Relaxed structures: Fm-3m Co2FeAl(100) on Fd-3m ZnAl2O4(100)

2 cells of Co2FeAl(100) on 1 of ZnAl2O4(100), with [010] along [011]; the film is strained by +1.0% and +1.0% in the plane and −1.1% along its normal. The learned potential PET-MAD placed the film on the substrate, for up to three pairs of terminations. DFT then relaxed up to 6 Å on each side of the interface, with the rest of the substrate held and the rest of the film rigid, and the same atoms of each slab alone.

The interface (28 Al, 20 Co, 10 Fe, 36 O and 9 Zn atoms), relaxed in r2SCAN+rVV10:
103
Lattice="5.7 0 0 0 5.7 0 0 0 46.08" pbc="T T F"
O 1.222 3.282 6.7
O 4.199 5.044 7.192
Al 5.586 4.091 7.281
Zn 2.373 2.898 8.088
Al 4.188 5.674 8.914
O 5.65 1.139 8.995
O 2.756 1.27 9.121
O 0.074 4.367 9.056
Al 1.321 0.015 9.341
O 2.735 4.435 9.282
Zn 5.686 2.701 10.123
O 4.08 0.008 10.984
O 1.575 0.033 11.129
Al 2.866 1.433 11.146
Al 2.852 4.278 11.147
O 4.114 2.848 11.246
O 1.579 2.838 11.255
Zn 5.621 0 12.161
O 2.85 1.587 13.045
O 2.85 4.113 13.045
Al 1.425 2.85 13.16
Al 4.275 2.85 13.16
O 0 1.587 13.274
O 0 4.113 13.274
Zn 2.85 0 14.168
O 1.263 2.85 15.061
O 4.437 2.85 15.061
Al 0 1.425 15.175
Al 0 4.275 15.175
O 1.263 0 15.29
O 4.437 0 15.29
Zn 2.85 2.85 16.183
O 0 1.263 17.076
O 0 4.437 17.076
Al 1.425 0 17.191
Al 4.275 0 17.191
O 2.85 1.263 17.305
O 2.85 4.437 17.305
Zn 0 2.85 18.198
O 1.587 0 19.091
O 4.113 0 19.091
Al 2.85 1.425 19.206
Al 2.85 4.275 19.206
O 1.587 2.85 19.32
O 4.113 2.85 19.32
Zn 0.001 0.002 20.23
O 2.852 1.589 21.1
O 2.852 4.114 21.104
Al 4.268 2.849 21.214
Al 1.429 2.851 21.228
O 5.696 1.601 21.347
O 5.692 4.098 21.341
Zn 2.963 0.005 22.206
O 1.288 2.854 23.126
O 4.394 2.855 23.182
Al 5.65 4.28 23.239
O 4.52 0.007 23.288
Al 5.661 1.426 23.255
O 1.342 5.683 23.308
Zn 2.815 2.93 24.353
O 0.286 1.382 25.142
O 0.217 4.301 25.134
Al 1.372 5.661 25.071
Al 2.831 1.508 26.807
Al 5.529 4.186 26.814
Fe 5.585 1.463 26.927
Fe 2.77 4.232 26.91
Co 1.343 5.688 28.148
Co 4.191 5.696 28.221
Co 1.332 2.85 28.258
Co 4.187 2.859 28.27
Fe 2.755 1.416 29.663
Al 5.615 1.409 29.666
Al 2.754 4.287 29.677
Fe 5.616 4.285 29.668
Co 4.186 2.85 31.049
Co 1.333 0 31.053
Co 4.184 0 31.056
Co 1.333 2.849 31.056
Al 2.759 1.424 32.458
Fe 5.609 1.424 32.458
Fe 2.759 4.274 32.458
Al 5.609 4.274 32.458
Co 1.334 2.849 33.853
Co 4.184 2.849 33.853
Co 1.334 5.699 33.853
Co 4.184 5.699 33.853
Fe 2.759 1.424 35.249
Al 5.609 1.424 35.249
Al 2.759 4.274 35.249
Fe 5.609 4.274 35.249
Co 1.334 2.849 36.644
Co 4.184 2.849 36.644
Co 1.334 5.699 36.644
Co 4.184 5.699 36.644
Al 2.759 1.424 38.039
Fe 5.609 1.424 38.039
Fe 2.759 4.274 38.039
Al 5.609 4.274 38.039
Co 1.334 2.849 39.435
Co 4.184 2.849 39.435
Co 1.334 5.699 39.435
Co 4.184 5.699 39.435

The strained slab of Fm-3m Co2FeAl(100) alone (10 Al, 20 Co and 10 Fe atoms), relaxed in r2SCAN+rVV10:
40
Lattice="5.7 0 0 0 5.7 0 0 0 25.6" pbc="T T F"
Al 2.725 1.382 6.493
Al 5.575 4.232 6.493
Fe 5.575 1.382 6.575
Fe 2.725 4.232 6.575
Co 1.3 2.807 7.825
Co 4.15 2.807 7.825
Co 1.3 5.657 7.825
Co 4.15 5.657 7.825
Fe 2.725 1.382 9.324
Al 5.575 1.382 9.309
Al 2.725 4.232 9.309
Fe 5.575 4.232 9.324
Co 1.3 2.807 10.685
Co 4.15 2.807 10.685
Co 1.3 5.657 10.685
Co 4.15 5.657 10.685
Al 2.725 1.382 12.102
Fe 5.575 1.382 12.102
Fe 2.725 4.232 12.102
Al 5.575 4.232 12.102
Co 1.3 2.807 13.498
Co 4.15 2.807 13.498
Co 1.3 5.657 13.498
Co 4.15 5.657 13.498
Fe 2.725 1.382 14.893
Al 5.575 1.382 14.893
Al 2.725 4.232 14.893
Fe 5.575 4.232 14.893
Co 1.3 2.807 16.289
Co 4.15 2.807 16.289
Co 1.3 5.657 16.289
Co 4.15 5.657 16.289
Al 2.725 1.382 17.684
Fe 5.575 1.382 17.684
Fe 2.725 4.232 17.684
Al 5.575 4.232 17.684
Co 1.3 2.807 19.079
Co 4.15 2.807 19.079
Co 1.3 5.657 19.079
Co 4.15 5.657 19.079

The interface (28 Al, 20 Co, 10 Fe, 36 O and 9 Zn atoms), relaxed in r2SCAN+rVV10:
103
Lattice="5.7 0 0 0 5.7 0 0 0 46.08" pbc="T T F"
O 1.256 3.025 6.591
O 4.095 4.468 7.1
Al 5.627 3.745 7.267
Zn 2.728 3.066 7.732
O 5.605 1.133 8.769
Al 4.187 5.597 8.828
O 2.794 1.261 8.913
O 0.087 4.39 8.925
Al 1.339 0.062 9.139
O 2.712 4.457 9.157
Zn 5.699 2.673 9.976
O 4.083 0.008 10.833
O 1.557 0.072 10.943
Al 2.865 1.448 10.958
Al 2.824 4.289 10.995
O 1.567 2.847 11.103
O 4.112 2.855 11.084
Zn 5.629 0.003 12.004
O 2.85 1.587 12.884
O 2.85 4.113 12.884
Al 1.425 2.85 12.999
Al 4.275 2.85 12.999
O 0 1.587 13.114
O 0 4.113 13.114
Zn 2.85 0 14.007
O 1.263 2.85 14.9
O 4.437 2.85 14.9
Al 0 1.425 15.014
Al 0 4.275 15.014
O 1.263 0 15.129
O 4.437 0 15.129
Zn 2.85 2.85 16.022
O 0 1.263 16.915
O 0 4.437 16.915
Al 1.425 0 17.03
Al 4.275 0 17.03
O 2.85 1.263 17.144
O 2.85 4.437 17.144
Zn 0 2.85 18.037
O 1.587 0 18.93
O 4.113 0 18.93
Al 2.85 1.425 19.045
Al 2.85 4.275 19.045
O 1.587 2.85 19.159
O 4.113 2.85 19.159
Zn 5.699 5.693 20.034
O 2.85 1.577 20.963
O 2.849 4.121 20.965
O 0.019 1.592 21.128
Al 1.439 2.85 21.064
Al 4.268 2.848 21.054
O 0.017 4.104 21.144
Zn 2.886 5.698 22.158
Al 5.669 1.389 22.973
O 1.221 2.841 23.002
O 4.451 2.839 22.974
Al 5.66 4.3 23.003
O 4.542 0.002 23.086
O 1.256 0.002 23.323
Zn 2.853 2.833 24.149
Al 1.765 5.647 25.128
O 2.916 4.348 25.236
O 2.804 1.351 25.313
Al 3.24 1.447 27.044
Al 0.306 4.271 27.032
Fe 3.207 4.239 27.134
Fe 0.358 1.342 27.154
Co 1.769 2.833 28.436
Co 4.64 2.824 28.415
Co 1.792 5.681 28.426
Co 4.614 5.684 28.453
Al 0.356 1.402 29.891
Fe 3.202 1.405 29.886
Al 3.208 4.242 29.879
Fe 0.357 4.253 29.879
Co 1.78 2.828 31.266
Co 4.632 2.828 31.258
Co 1.785 5.677 31.262
Co 4.628 5.677 31.264
Fe 0.357 1.401 32.669
Al 3.207 1.401 32.669
Al 0.357 4.252 32.669
Fe 3.207 4.252 32.669
Co 1.782 2.826 34.065
Co 4.632 2.826 34.065
Co 1.782 5.676 34.065
Co 4.632 5.676 34.065
Al 0.357 1.401 35.46
Fe 3.207 1.401 35.46
Fe 0.357 4.252 35.46
Al 3.207 4.252 35.46
Co 1.782 2.826 36.856
Co 4.632 2.826 36.856
Co 1.782 5.676 36.856
Co 4.632 5.676 36.856
Fe 0.357 1.401 38.251
Al 3.207 1.401 38.251
Al 0.357 4.252 38.251
Fe 3.207 4.252 38.251
Co 1.782 2.826 39.647
Co 4.632 2.826 39.647
Co 1.782 5.676 39.647
Co 4.632 5.676 39.647

The interface (28 Al, 20 Co, 10 Fe, 36 O and 9 Zn atoms), relaxed in r2SCAN+rVV10:
103
Lattice="5.7 0 0 0 5.7 0 0 0 46.08" pbc="T T F"
O 1.222 3.282 6.692
O 4.199 5.044 7.183
Al 5.586 4.091 7.272
Zn 2.373 2.898 8.079
Al 4.188 5.674 8.906
O 5.65 1.139 8.986
O 0.074 4.367 9.047
O 2.756 1.27 9.112
Al 1.321 0.015 9.332
O 2.735 4.435 9.273
Zn 5.686 2.701 10.114
O 4.08 0.008 10.976
O 1.575 0.033 11.12
Al 2.866 1.433 11.138
Al 2.852 4.278 11.138
O 1.579 2.838 11.246
O 4.114 2.848 11.238
Zn 5.621 0 12.152
O 2.85 1.587 13.037
O 2.85 4.113 13.037
Al 1.425 2.85 13.151
Al 4.275 2.85 13.151
O 0 1.587 13.266
O 0 4.113 13.266
Zn 2.85 0 14.159
O 1.263 2.85 15.052
O 4.437 2.85 15.052
Al 0 1.425 15.166
Al 0 4.275 15.166
O 1.263 0 15.281
O 4.437 0 15.281
Zn 2.85 2.85 16.174
O 0 1.263 17.067
O 0 4.437 17.067
Al 1.425 0 17.182
Al 4.275 0 17.182
O 2.85 1.263 17.296
O 2.85 4.437 17.296
Zn 0 2.85 18.189
O 1.587 0 19.082
O 4.113 0 19.082
Al 2.85 1.425 19.197
Al 2.85 4.275 19.197
O 1.587 2.85 19.311
O 4.113 2.85 19.311
Zn 0.002 0.001 20.218
O 2.855 1.585 21.095
O 2.853 4.114 21.095
Al 1.433 2.849 21.221
Al 4.266 2.849 21.204
O 5.693 1.601 21.334
O 5.693 4.099 21.331
Zn 2.97 -0.001 22.211
O 1.302 2.848 23.114
Al 5.663 1.433 23.228
O 4.39 2.848 23.171
Al 5.659 4.264 23.226
O 4.526 0 23.303
O 1.321 5.697 23.278
Zn 2.832 2.859 24.394
Al 1.301 5.691 25.031
O 0.241 4.268 25.148
O 0.258 1.428 25.153
Co 4.677 1.548 26.539
Co 4.661 4.142 26.535
Co 1.928 1.627 26.598
Co 1.944 4.065 26.597
Fe 3.274 5.698 27.937
Al 0.454 5.692 28.008
Fe 0.398 2.847 28.084
Al 3.31 2.842 28.122
Co 1.853 1.412 29.399
Co 4.714 1.39 29.402
Co 1.855 4.278 29.399
Co 4.712 4.3 29.401
Al 0.428 2.845 30.823
Fe 3.282 2.845 30.825
Fe 0.434 5.694 30.824
Al 3.278 5.695 30.818
Co 1.856 1.42 32.206
Co 4.706 1.42 32.206
Co 1.856 4.27 32.206
Co 4.706 4.27 32.206
Fe 0.431 2.845 33.602
Al 3.281 2.845 33.602
Al 0.431 5.695 33.602
Fe 3.281 5.695 33.602
Co 1.856 1.42 34.997
Co 4.706 1.42 34.997
Co 1.856 4.27 34.997
Co 4.706 4.27 34.997
Al 0.431 2.845 36.392
Fe 3.281 2.845 36.392
Fe 0.431 5.695 36.392
Al 3.281 5.695 36.392
Co 1.856 1.42 37.788
Co 4.706 1.42 37.788
Co 1.856 4.27 37.788
Co 4.706 4.27 37.788
Fe 0.431 2.845 39.183
Al 3.281 2.845 39.183
Al 0.431 5.695 39.183
Fe 3.281 5.695 39.183

The strained slab of Fm-3m Co2FeAl(100) alone (10 Al, 20 Co and 10 Fe atoms), relaxed in r2SCAN+rVV10:
40
Lattice="5.7 0 0 0 5.7 0 0 0 25.6" pbc="T T F"
Co 0.127 1.29 6.394
Co 2.978 1.29 6.394
Co 0.128 4.14 6.394
Co 2.977 4.14 6.394
Fe 1.552 2.716 7.935
Al 4.402 2.716 7.891
Al 1.552 5.566 7.891
Fe 4.402 5.566 7.935
Co 0.128 1.29 9.291
Co 2.978 1.29 9.291
Co 0.128 4.141 9.291
Co 2.978 4.141 9.291
Al 1.552 2.716 10.72
Fe 4.402 2.716 10.707
Fe 1.552 5.566 10.707
Al 4.402 5.566 10.72
Co 0.128 1.29 12.102
Co 2.978 1.29 12.102
Co 0.128 4.141 12.102
Co 2.978 4.141 12.102
Fe 1.552 2.716 13.498
Al 4.402 2.716 13.498
Al 1.552 5.566 13.498
Fe 4.402 5.566 13.498
Co 0.128 1.29 14.893
Co 2.978 1.29 14.893
Co 0.128 4.141 14.893
Co 2.978 4.141 14.893
Al 1.552 2.716 16.289
Fe 4.402 2.716 16.289
Fe 1.552 5.566 16.289
Al 4.402 5.566 16.289
Co 0.128 1.29 17.684
Co 2.978 1.29 17.684
Co 0.128 4.141 17.684
Co 2.978 4.141 17.684
Fe 1.552 2.716 19.079
Al 4.402 2.716 19.079
Al 1.552 5.566 19.079
Fe 4.402 5.566 19.079
